Relaxed crystal structures

CuGaTeSe (Cc), relaxed in r2SCAN+rVV10:
{"group": "Cc", "cell": {"a": 8.189, "b": 8.186, "c": 7.026, "beta": 125.01}, "sites": [["Cu", "4a", 0.011, 0.138, 0], ["Ga", "4a", 0.487, 0.1147, 0.0007], ["Se", "4a", 0.3693, 0.1274, 0.2508], ["Te", "4a", 0.8774, 0.1195, 0.2498]]}

CuSbTeSe (Pnma), relaxed in r2SCAN+rVV10:
{"group": "Pnma", "cell": {"a": 6.629, "b": 4.09, "c": 15.428}, "sites": [["Cu", "4c", 0.718, 0.75, 0.1627], ["Sb", "4c", 0.2274, 0.25, 0.0552], ["Te", "4c", 0.1004, 0.75, 0.1768], ["Se", "4c", 0.6075, 0.25, 0.097]]}

CuTeSeI (P21/c), relaxed in r2SCAN+rVV10:
{"group": "P2_1/c", "cell": {"a": 8.422, "b": 4.808, "c": 12.84, "beta": 116.06}, "sites": [["Cu", "4e", 0.302, 0.1283, 0.2501], ["I", "4e", 0.5963, 0.8657, 0.3923], ["Te", "4e", 0.2112, 0.4971, 0.3532], ["Se", "4e", 0.0777, 0.7873, 0.1581]]}

CuTeSeBr (P21/c), relaxed in r2SCAN+rVV10:
{"group": "P2_1/c", "cell": {"a": 8.14, "b": 4.84, "c": 12.091, "beta": 116.55}, "sites": [["Cu", "4e", 0.3113, 0.1427, 0.2511], ["Br", "4e", 0.5891, 0.8743, 0.3875], ["Te", "4e", 0.2182, 0.5043, 0.3599], ["Se", "4e", 0.0804, 0.8019, 0.1542]]}

CuTeSeI (P21/c), relaxed in r2SCAN+rVV10:
{"group": "P2_1/c", "cell": {"a": 8.328, "b": 4.982, "c": 12.62, "beta": 115.42}, "sites": [["Cu", "4e", 0.3117, 0.165, 0.2508], ["I", "4e", 0.6056, 0.9401, 0.3943], ["Se", "4e", 0.1973, 0.4949, 0.3373], ["Te", "4e", 0.0801, 0.8134, 0.1495]]}

CuAsTeSe (Pnma), relaxed in r2SCAN+rVV10:
{"group": "Pnma", "cell": {"a": 6.481, "b": 3.954, "c": 15.169}, "sites": [["Cu", "4c", 0.7239, 0.75, 0.1652], ["As", "4c", 0.2442, 0.25, 0.0619], ["Te", "4c", 0.1135, 0.75, 0.1719], ["Se", "4c", 0.6072, 0.25, 0.095]]}

CuAsTeSe (P21/m), relaxed in r2SCAN+rVV10:
{"group": "P2_1/m", "cell": {"a": 6.667, "b": 4.069, "c": 7.341, "beta": 86.95}, "sites": [["Cu", "2e", 0.7206, 0.75, 0.1854], ["As", "2e", 0.257, 0.25, 0.136], ["Te", "2e", 0.0669, 0.75, 0.3184], ["Se", "2e", 0.5652, 0.25, 0.2812]]}

CuAsTeSe (P21/m), relaxed in r2SCAN+rVV10:
{"group": "P2_1/m", "cell": {"a": 6.551, "b": 4.195, "c": 7.274, "beta": 84.95}, "sites": [["Cu", "2e", 0.7721, 0.75, 0.1722], ["As", "2e", 0.2362, 0.25, 0.1467], ["Se", "2e", 0.0887, 0.75, 0.3055], ["Te", "2e", 0.5906, 0.25, 0.2803]]}

CuAsTeSe (Pmc21), relaxed in r2SCAN+rVV10:
{"group": "Pmc2_1", "cell": {"a": 3.987, "b": 15.248, "c": 6.574}, "sites": [["Cu", "2a", 0, 0.0814, 0.724], ["Te", "2a", 0, 0.0784, 0.1092], ["Se", "2b", 0.5, 0.1505, 0.6097], ["As", "2b", 0.5, 0.1841, 0.2543], ["Cu", "2b", 0.5, 0.3387, 0.2435], ["Te", "2b", 0.5, 0.4122, 0.8982], ["Se", "2a", 0, 0.3742, 0.4146], ["As", "2a", 0, 0.3109, 0.7491]]}

CuAsTeSe (P21/c), relaxed in r2SCAN:
{"group": "P2_1/c", "cell": {"a": 7.961, "b": 7.822, "c": 6.821, "beta": 91.17}, "sites": [["As", "4e", 0.1247, 0.6109, 0.7407], ["Cu", "4e", 0.1729, 0.1259, 0.7705], ["Te", "4e", 0.2938, 0.6277, 0.0836], ["Se", "4e", 0.2704, 0.1258, 0.1036]]}

CuAsTeSe (P21/m), relaxed in r2SCAN:
{"group": "P2_1/m", "cell": {"a": 6.523, "b": 4.063, "c": 7.505, "beta": 102.67}, "sites": [["Cu", "2e", 0.0881, 0.75, 0.0953], ["Se", "2e", 1.0171, 0.25, 0.248], ["Te", "2e", 0.5012, 0.75, 0.1704], ["As", "2e", 0.7046, 0.25, 0.3754]]}

CuAsTeSe (C2/m), relaxed in r2SCAN+rVV10:
{"group": "C2/m", "cell": {"a": 45.895, "b": 3.98, "c": 6.544, "beta": 95.31}, "sites": [["As", "4i", 0.7703, 0, 0.7666], ["Se", "4i", 0.7818, 0, 0.4153], ["Cu", "4i", 0.3047, 0, 0.3118], ["Te", "4i", 0.3064, 0, 0.925], ["Cu", "4i", 0.3602, 0, 0.8499], ["Te", "4i", 0.3583, 0, 0.4632], ["Se", "4i", 0.8832, 0, 0.9793], ["As", "4i", 0.8938, 0, 0.3444], ["Cu", "4i", 0.9453, 0, 0.3911], ["Te", "4i", 0.9706, 0, 0.7504], ["Se", "4i", 0.4571, 0, 0.2281], ["As", "4i", 0.4367, 0, 0.8759]]}

CuAsTeSe (Pnma), relaxed in HSEsol:
{"group": "Pnma", "cell": {"a": 6.444, "b": 3.929, "c": 15.069}, "sites": [["Cu", "4c", 0.7317, 0.75, 0.164], ["As", "4c", 0.2509, 0.25, 0.0611], ["Te", "4c", 0.1248, 0.75, 0.1709], ["Se", "4c", 0.6133, 0.25, 0.0912]]}
